Relaxed crystal structures

NaLaMgWO6 (C2/m), relaxed in HSE06:
{"group": "C2/m", "cell": {"a": 7.767, "b": 7.844, "c": 7.873, "beta": 90.14}, "sites": [["Na", "4g", 0, 0.2478, 0], ["La", "4h", 0, 0.2467, 0.5], ["Mg", "4i", 0.2522, 0, 0.7545], ["W", "4i", 0.2482, 0, 0.2345], ["O", "4i", 0.011, 0, 0.2075], ["O", "4i", 0.1958, 0, 0.4939], ["O", "4i", 0.301, 0, 0.0111], ["O", "4i", 0.4893, 0, 0.309], ["O", "8j", 0.2517, 0.2399, 0.2688]]}

KBaLaWO6 (F-43m), relaxed in HSE06:
{"group": "F-43m", "cell": {"a": 8.574}, "sites": [["K", "4a", 0, 0, 0], ["Ba", "4b", 0.5, 0.5, 0.5], ["La", "4c", 0.25, 0.25, 0.25], ["W", "4d", 0.75, 0.75, 0.75], ["O", "24g", 0.5263, 0.25, 0.25]]}

KSrLaWO6 (P42/nnm), relaxed in HSE06:
{"group": "P4_2/nnm", "origin": 2, "cell": {"a": 8.488, "c": 8.369}, "sites": [["K", "4c", 0.25, 0.25, 0.25], ["Sr", "2a", 0.25, 0.75, 0.25], ["Sr", "2b", 0.75, 0.25, 0.25], ["La", "4e", 0, 0, 0.5], ["W", "4f", 0, 0, 0], ["O", "8m", 0.0417, 0.9583, 0.2214], ["O", "16n", 0.0046, 0.7228, 0.542]]}

NaBaLaWO6 (Pnnn), relaxed in HSE06:
{"group": "Pnnn", "origin": 2, "cell": {"a": 8.391, "b": 8.454, "c": 8.467}, "sites": [["Na", "2a", 0.25, 0.25, 0.25], ["Na", "2c", 0.25, 0.25, 0.75], ["Ba", "2b", 0.75, 0.25, 0.25], ["Ba", "2d", 0.25, 0.75, 0.25], ["La", "4e", 0.5, 0.5, 0.5], ["W", "4f", 0, 0, 0], ["O", "8m", 0.0394, 0.724, 0.4864], ["O", "8m", 0.0499, 0.0234, 0.2208], ["O", "8m", 0.2203, 0.0271, 0.9464]]}
